Relaxed structures: KGeO6I

A uniaxial stress strained KGeO6I along [1-100]. Positive strain is tensile. The atoms and the rest of the lattice relaxed, so that the only stress is the imposed one.

KGeO6I (P312), relaxed in optB86b-vdW (VASP):
{"group": "P312", "cell": {"a": 5.096, "c": 5.953}, "sites": [["Ge", "1d", "1/3", "2/3", 0.5], ["I", "1f", "2/3", "1/3", 0.5], ["K", "1a", 0, 0, 0], ["O", "6l", 0.3832, 0.0031, 0.6831]]}

KGeO6I (P312), relaxed in r2SCAN+D3(BJ) (our DFT code):
{"group": "P312", "cell": {"a": 5.018, "c": 5.968}, "sites": [["Ge", "1d", "1/3", "2/3", 0.5], ["I", "1f", "2/3", "1/3", 0.5], ["K", "1a", 0, 0, 0], ["O", "6l", 0.382, 0.0019, 0.6788]]}

KGeO6I (P312), relaxed in OFR2 (VASP):
{"group": "P312", "cell": {"a": 5.047, "c": 5.977}, "sites": [["Ge", "1d", "1/3", "2/3", 0.5], ["I", "1f", "2/3", "1/3", 0.5], ["K", "1a", 0, 0, 0], ["O", "6l", 0.3816, 0.001, 0.6811]]}

KGeO6I (P312), relaxed in PBEsol0 (our DFT code):
{"group": "P312", "cell": {"a": 4.983, "c": 6.008}, "sites": [["Ge", "1d", "1/3", "2/3", 0.5], ["I", "1f", "2/3", "1/3", 0.5], ["K", "1a", 0, 0, 0], ["O", "6l", 0.3826, 0.003, 0.6751]]}

KGeO6I (P312), relaxed in optB88-vdW (SIESTA):
{"group": "P312", "cell": {"a": 5.203, "c": 5.93}, "sites": [["Ge", "1d", "1/3", "2/3", 0.5], ["I", "1f", "2/3", "1/3", 0.5], ["K", "1a", 0, 0, 0], ["O", "6l", 0.0056, 0.3861, 0.6904]]}

KGeO6I (P312), -1.2% uniaxial strain along [1-100], relaxed in r2SCAN (our DFT code):
{"group": "C2", "cell": {"a": 5.054, "b": 8.604, "c": 6.063, "beta": 90.4}, "sites": [["Ge", "2b", 0, 0.6679, 0.5], ["I", "2b", 0, 0.3325, 0.5], ["K", "2a", 0, 0.9994, 0], ["O", "4c", 0.1198, 0.4994, 0.6764], ["O", "4c", 0.1905, 0.1898, 0.6761], ["O", "4c", 0.1941, 0.8109, 0.6758]]}

KGeO6I (P312), -1.2% uniaxial strain along [1-100], relaxed in PBEsol (our DFT code):
{"group": "C2", "cell": {"a": 5.074, "b": 8.637, "c": 6.052, "beta": 90.38}, "sites": [["Ge", "2b", 0, 0.6679, 0.5], ["I", "2b", 0, 0.3325, 0.5], ["K", "2a", 0, 0.9995, 0], ["O", "4c", 0.1196, 0.4996, 0.6788], ["O", "4c", 0.191, 0.1898, 0.6784], ["O", "4c", 0.1938, 0.8106, 0.6781]]}

KGeO6I (P312), -1.2% uniaxial strain along [1-100], relaxed in optB86b-vdW (VASP):
{"group": "C2", "cell": {"a": 5.123, "b": 8.72, "c": 5.971, "beta": 90.45}, "sites": [["Ge", "2b", 0, 0.668, 0.5], ["I", "2b", 0, 0.3325, 0.5], ["K", "2a", 0, 0.9995, 0], ["O", "4c", 0.1198, 0.4988, 0.6829], ["O", "4c", 0.1902, 0.1902, 0.6826], ["O", "4c", 0.1955, 0.811, 0.6824]]}

KGeO6I (P312), -1.2% uniaxial strain along [1-100], relaxed in r2SCAN+D3(BJ) (our DFT code):
{"group": "C2", "cell": {"a": 5.045, "b": 8.588, "c": 5.985, "beta": 90.4}, "sites": [["Ge", "2b", 0, 0.6679, 0.5], ["I", "2b", 0, 0.3326, 0.5], ["K", "2a", 0, 0.9994, 0], ["O", "4c", 0.12, 0.4994, 0.6786], ["O", "4c", 0.1906, 0.1897, 0.6784], ["O", "4c", 0.194, 0.811, 0.678]]}

KGeO6I (P312), -1.2% uniaxial strain along [1-100], relaxed in OFR2 (VASP):
{"group": "C2", "cell": {"a": 5.073, "b": 8.636, "c": 5.988, "beta": 90.42}, "sites": [["Ge", "2b", 0, 0.6679, 0.5], ["I", "2b", 0, 0.3325, 0.5], ["K", "2a", 0, 0.9995, 0], ["O", "4c", 0.1202, 0.4998, 0.6811], ["O", "4c", 0.1913, 0.1895, 0.6809], ["O", "4c", 0.1935, 0.8107, 0.6806]]}

KGeO6I (P312), -1.2% uniaxial strain along [1-100], relaxed in PBEsol0 (our DFT code):
{"group": "C2", "cell": {"a": 5.009, "b": 8.527, "c": 6.023, "beta": 90.37}, "sites": [["Ge", "2b", 0, 0.6679, 0.5], ["I", "2b", 0, 0.3325, 0.5], ["K", "2a", 0, 0.9995, 0], ["O", "4c", 0.1198, 0.4989, 0.6752], ["O", "4c", 0.1896, 0.19, 0.6748], ["O", "4c", 0.1947, 0.8112, 0.6744]]}

KGeO6I (P312), -1.2% uniaxial strain along [1-100], relaxed in HSE06 (our DFT code):
{"group": "C2", "cell": {"a": 5.047, "b": 8.591, "c": 6.111, "beta": 90.36}, "sites": [["Ge", "2b", 0, 0.6679, 0.5], ["I", "2b", 0, 0.3325, 0.5], ["K", "2a", 0, 0.9994, 0], ["O", "4c", 0.1187, 0.4987, 0.6737], ["O", "4c", 0.1897, 0.1906, 0.6733], ["O", "4c", 0.1954, 0.8108, 0.6729]]}

KGeO6I (P312), -1.2% uniaxial strain along [1-100], relaxed in optB88-vdW (SIESTA):
{"group": "C2", "cell": {"a": 5.23, "b": 8.904, "c": 5.95, "beta": 90.41}, "sites": [["Ge", "2b", 0, 0.6679, 0.5], ["I", "2b", 0, 0.3325, 0.5], ["K", "2a", 0, 0.9995, 0], ["O", "4c", 0.1181, 0.5031, 0.69], ["O", "4c", 0.1896, 0.808, 0.6896], ["O", "4c", 0.1975, 0.189, 0.6899]]}

KGeO6I (P312), +1.2% uniaxial strain along [1-100], relaxed in r2SCAN (our DFT code):
{"group": "C2", "cell": {"a": 5.002, "b": 8.813, "c": 6.033, "beta": 90.4}, "sites": [["Ge", "2b", 0, 0.3345, 0.5], ["I", "2b", 0, 0.6659, 0.5], ["K", "2a", 0, 0.9995, 0], ["O", "4c", 0.1177, 0.5013, 0.3234], ["O", "4c", 0.1877, 0.8077, 0.3232], ["O", "4c", 0.1901, 0.191, 0.3228]]}

KGeO6I (P312), +1.2% uniaxial strain along [1-100], relaxed in PBEsol (our DFT code):
{"group": "C2", "cell": {"a": 5.021, "b": 8.846, "c": 6.023, "beta": 90.38}, "sites": [["Ge", "2b", 0, 0.3345, 0.5], ["I", "2b", 0, 0.6659, 0.5], ["K", "2a", 0, 0.9995, 0], ["O", "4c", 0.1175, 0.5011, 0.3211], ["O", "4c", 0.1883, 0.8077, 0.3209], ["O", "4c", 0.1899, 0.1912, 0.3205]]}

KGeO6I (P312), +1.2% uniaxial strain along [1-100], relaxed in optB86b-vdW (VASP):
{"group": "C2", "cell": {"a": 5.068, "b": 8.932, "c": 5.935, "beta": 90.45}, "sites": [["Ge", "2b", 0, 0.3346, 0.5], ["I", "2b", 0, 0.6659, 0.5], ["K", "2a", 0, 0.9995, 0], ["O", "4c", 0.117, 0.5019, 0.3166], ["O", "4c", 0.1868, 0.8072, 0.3164], ["O", "4c", 0.1908, 0.1909, 0.3162]]}

KGeO6I (P312), +1.2% uniaxial strain along [1-100], relaxed in r2SCAN+D3(BJ) (our DFT code):
{"group": "C2", "cell": {"a": 4.992, "b": 8.796, "c": 5.953, "beta": 90.43}, "sites": [["Ge", "2b", 0, 0.3345, 0.5], ["I", "2b", 0, 0.6659, 0.5], ["K", "2a", 0, 0.9994, 0], ["O", "4c", 0.1177, 0.5013, 0.3211], ["O", "4c", 0.1875, 0.8078, 0.3209], ["O", "4c", 0.1898, 0.191, 0.3205]]}

KGeO6I (P312), +1.2% uniaxial strain along [1-100], relaxed in OFR2 (VASP):
{"group": "C2", "cell": {"a": 5.02, "b": 8.846, "c": 5.966, "beta": 90.42}, "sites": [["Ge", "2b", 0, 0.3346, 0.5], ["I", "2b", 0, 0.6659, 0.5], ["K", "2a", 0, 0.9995, 0], ["O", "4c", 0.1178, 0.5009, 0.3189], ["O", "4c", 0.1882, 0.808, 0.3187], ["O", "4c", 0.1891, 0.1911, 0.3183]]}

KGeO6I (P312), +1.2% uniaxial strain along [1-100], relaxed in PBEsol0 (our DFT code):
{"group": "C2", "cell": {"a": 4.956, "b": 8.734, "c": 5.994, "beta": 90.37}, "sites": [["Ge", "2b", 0, 0.3345, 0.5], ["I", "2b", 0, 0.6659, 0.5], ["K", "2a", 0, 0.9995, 0], ["O", "4c", 0.118, 0.5019, 0.3249], ["O", "4c", 0.187, 0.8075, 0.3246], ["O", "4c", 0.1909, 0.1907, 0.3242]]}

KGeO6I (P312), +1.2% uniaxial strain along [1-100], relaxed in HSE06 (our DFT code):
{"group": "C2", "cell": {"a": 4.994, "b": 8.799, "c": 6.083, "beta": 90.36}, "sites": [["Ge", "2b", 0, 0.3345, 0.5], ["I", "2b", 0, 0.6659, 0.5], ["K", "2a", 0, 0.9995, 0], ["O", "4c", 0.1171, 0.5021, 0.3264], ["O", "4c", 0.1874, 0.8069, 0.3261], ["O", "4c", 0.1918, 0.1911, 0.3257]]}

KGeO6I (P312), +1.2% uniaxial strain along [1-100], relaxed in optB88-vdW (SIESTA):
{"group": "C2", "cell": {"a": 5.175, "b": 9.12, "c": 5.91, "beta": 90.41}, "sites": [["Ge", "2b", 0, 0.3346, 0.5], ["I", "2b", 0, 0.6659, 0.5], ["K", "2a", 0, 0.9994, 0], ["O", "4c", 0.1153, 0.4975, 0.3091], ["O", "4c", 0.1853, 0.194, 0.3087], ["O", "4c", 0.1942, 0.8086, 0.3091]]}

KGeO6I (P312), +2.4% uniaxial strain along [1-100], relaxed in r2SCAN (our DFT code):
{"group": "C2", "cell": {"a": 4.976, "b": 8.918, "c": 6.018, "beta": 90.82}, "sites": [["Ge", "2b", 0, 0.3357, 0.5], ["I", "2b", 0, 0.6652, 0.5], ["K", "2a", 0, 0.999, 0], ["O", "4c", 0.1165, 0.5017, 0.3233], ["O", "4c", 0.1862, 0.8066, 0.3229], ["O", "4c", 0.1881, 0.1918, 0.3221]]}

KGeO6I (P312), +2.4% uniaxial strain along [1-100], relaxed in PBEsol (our DFT code):
{"group": "C2", "cell": {"a": 4.995, "b": 8.951, "c": 6.009, "beta": 90.76}, "sites": [["Ge", "2b", 0, 0.3357, 0.5], ["I", "2b", 0, 0.6652, 0.5], ["K", "2a", 0, 0.9991, 0], ["O", "4c", 0.1164, 0.5014, 0.321], ["O", "4c", 0.1869, 0.8066, 0.3206], ["O", "4c", 0.1879, 0.192, 0.3199]]}

KGeO6I (P312), +2.4% uniaxial strain along [1-100], relaxed in optB86b-vdW (VASP):
{"group": "C2", "cell": {"a": 5.041, "b": 9.037, "c": 5.917, "beta": 90.9}, "sites": [["Ge", "2b", 0, 0.3357, 0.5], ["I", "2b", 0, 0.6652, 0.5], ["K", "2a", 0, 0.9991, 0], ["O", "4c", 0.1156, 0.5022, 0.3163], ["O", "4c", 0.1851, 0.806, 0.3159], ["O", "4c", 0.1884, 0.1917, 0.3155]]}

KGeO6I (P312), +2.4% uniaxial strain along [1-100], relaxed in r2SCAN+D3(BJ) (our DFT code):
{"group": "C2", "cell": {"a": 4.967, "b": 8.901, "c": 5.937, "beta": 90.85}, "sites": [["Ge", "2b", 0, 0.3357, 0.5], ["I", "2b", 0, 0.6652, 0.5], ["K", "2a", 0, 0.9989, 0], ["O", "4c", 0.1165, 0.5016, 0.3209], ["O", "4c", 0.1861, 0.8067, 0.3206], ["O", "4c", 0.1877, 0.1918, 0.3197]]}

KGeO6I (P312), +2.4% uniaxial strain along [1-100], relaxed in OFR2 (VASP):
{"group": "C2", "cell": {"a": 4.993, "b": 8.951, "c": 5.954, "beta": 90.83}, "sites": [["Ge", "2b", 0, 0.3357, 0.5], ["I", "2b", 0, 0.6652, 0.5], ["K", "2a", 0, 0.9989, 0], ["O", "4c", 0.1166, 0.5012, 0.3188], ["O", "4c", 0.1866, 0.8069, 0.3185], ["O", "4c", 0.187, 0.192, 0.3177]]}

KGeO6I (P312), +2.4% uniaxial strain along [1-100], relaxed in PBEsol0 (our DFT code):
{"group": "C2", "cell": {"a": 4.931, "b": 8.837, "c": 5.98, "beta": 90.75}, "sites": [["Ge", "2b", 0, 0.3357, 0.5], ["I", "2b", 0, 0.6652, 0.5], ["K", "2a", 0, 0.999, 0], ["O", "4c", 0.117, 0.5022, 0.3248], ["O", "4c", 0.1857, 0.8063, 0.3243], ["O", "4c", 0.189, 0.1915, 0.3235]]}

KGeO6I (P312), +2.4% uniaxial strain along [1-100], relaxed in HSE06 (our DFT code):
{"group": "C2", "cell": {"a": 4.969, "b": 8.904, "c": 6.071, "beta": 90.72}, "sites": [["Ge", "2b", 0, 0.3356, 0.5], ["I", "2b", 0, 0.6652, 0.5], ["K", "2a", 0, 0.999, 0], ["O", "4c", 0.1162, 0.5024, 0.3264], ["O", "4c", 0.1862, 0.8058, 0.3259], ["O", "4c", 0.19, 0.1918, 0.325]]}

KGeO6I (P312), +2.4% uniaxial strain along [1-100], relaxed in optB88-vdW (SIESTA):
{"group": "C2", "cell": {"a": 5.147, "b": 9.228, "c": 5.888, "beta": 90.88}, "sites": [["Ge", "2b", 0, 0.3358, 0.5], ["I", "2b", 0, 0.6651, 0.5], ["K", "2a", 0, 0.9987, 0], ["O", "4c", 0.1135, 0.4978, 0.3084], ["O", "4c", 0.1828, 0.1948, 0.3078], ["O", "4c", 0.1922, 0.8076, 0.3085]]}

KGeO6I (P312), +2.4% uniaxial strain along [1-100], other dimensions held, relaxed in r2SCAN (our DFT code):
{"group": "C2", "cell": {"a": 5.028, "b": 8.918, "c": 6.047, "beta": 90.0}, "sites": [["Ge", "2b", 0, 0.6651, 0.5], ["I", "2b", 0, 0.3343, 0.5], ["K", "2a", 0, 0.0007, 0], ["O", "4c", 0.1177, 0.4984, 0.6759], ["O", "4c", 0.1899, 0.1936, 0.6763], ["O", "4c", 0.1926, 0.8079, 0.6769]]}

KGeO6I (P312), +2.4% uniaxial strain along [1-100], other dimensions held, relaxed in PBEsol (our DFT code):
{"group": "C2", "cell": {"a": 5.047, "b": 8.951, "c": 6.038, "beta": 90.0}, "sites": [["Ge", "2b", 0, 0.6651, 0.5], ["I", "2b", 0, 0.3343, 0.5], ["K", "2a", 0, 0.0006, 0], ["O", "4c", 0.1174, 0.4986, 0.6782], ["O", "4c", 0.1904, 0.1937, 0.6787], ["O", "4c", 0.1923, 0.8077, 0.6791]]}

KGeO6I (P312), +2.4% uniaxial strain along [1-100], other dimensions held, relaxed in optB86b-vdW (VASP):
{"group": "C2", "cell": {"a": 5.096, "b": 9.037, "c": 5.952, "beta": 90.0}, "sites": [["Ge", "2b", 0, 0.6651, 0.5], ["I", "2b", 0, 0.3343, 0.5], ["K", "2a", 0, 0.0007, 0], ["O", "4c", 0.117, 0.4979, 0.6825], ["O", "4c", 0.1892, 0.1941, 0.6831], ["O", "4c", 0.1933, 0.808, 0.6834]]}

KGeO6I (P312), +2.4% uniaxial strain along [1-100], other dimensions held, relaxed in r2SCAN+D3(BJ) (our DFT code):
{"group": "C2", "cell": {"a": 5.018, "b": 8.901, "c": 5.969, "beta": 90.0}, "sites": [["Ge", "2b", 0, 0.6651, 0.5], ["I", "2b", 0, 0.3343, 0.5], ["K", "2a", 0, 0.0008, 0], ["O", "4c", 0.1178, 0.4984, 0.6781], ["O", "4c", 0.1899, 0.1935, 0.6786], ["O", "4c", 0.1924, 0.808, 0.6791]]}

KGeO6I (P312), +2.4% uniaxial strain along [1-100], other dimensions held, relaxed in OFR2 (VASP):
{"group": "C2", "cell": {"a": 5.047, "b": 8.951, "c": 5.977, "beta": 90.0}, "sites": [["Ge", "2b", 0, 0.6651, 0.5], ["I", "2b", 0, 0.3343, 0.5], ["K", "2a", 0, 0.0006, 0], ["O", "4c", 0.1177, 0.4989, 0.6805], ["O", "4c", 0.1904, 0.1933, 0.6809], ["O", "4c", 0.1916, 0.8078, 0.6814]]}

KGeO6I (P312), +2.4% uniaxial strain along [1-100], other dimensions held, relaxed in PBEsol0 (our DFT code):
{"group": "C2", "cell": {"a": 4.983, "b": 8.837, "c": 6.008, "beta": 90.0}, "sites": [["Ge", "2b", 0, 0.6651, 0.5], ["I", "2b", 0, 0.3343, 0.5], ["K", "2a", 0, 0.0007, 0], ["O", "4c", 0.1178, 0.4978, 0.6743], ["O", "4c", 0.1891, 0.1939, 0.6749], ["O", "4c", 0.1933, 0.8082, 0.6755]]}

KGeO6I (P312), +2.4% uniaxial strain along [1-100], other dimensions held, relaxed in HSE06 (our DFT code):
{"group": "C2", "cell": {"a": 5.02, "b": 8.904, "c": 6.097, "beta": 90.0}, "sites": [["Ge", "2b", 0, 0.6651, 0.5], ["I", "2b", 0, 0.3343, 0.5], ["K", "2a", 0, 0.0007, 0], ["O", "4c", 0.117, 0.4976, 0.6729], ["O", "4c", 0.1895, 0.1945, 0.6734], ["O", "4c", 0.1942, 0.8079, 0.6741]]}

KGeO6I (P312), +2.4% uniaxial strain along [1-100], other dimensions held, relaxed in optB88-vdW (SIESTA):
{"group": "C2", "cell": {"a": 5.203, "b": 9.228, "c": 5.928, "beta": 90.0}, "sites": [["Ge", "2b", 0, 0.6651, 0.5], ["I", "2b", 0, 0.3344, 0.5], ["K", "2a", 0, 0.0008, 0], ["O", "4c", 0.1152, 0.5023, 0.6902], ["O", "4c", 0.1876, 0.8051, 0.6909], ["O", "4c", 0.1963, 0.1925, 0.6904]]}
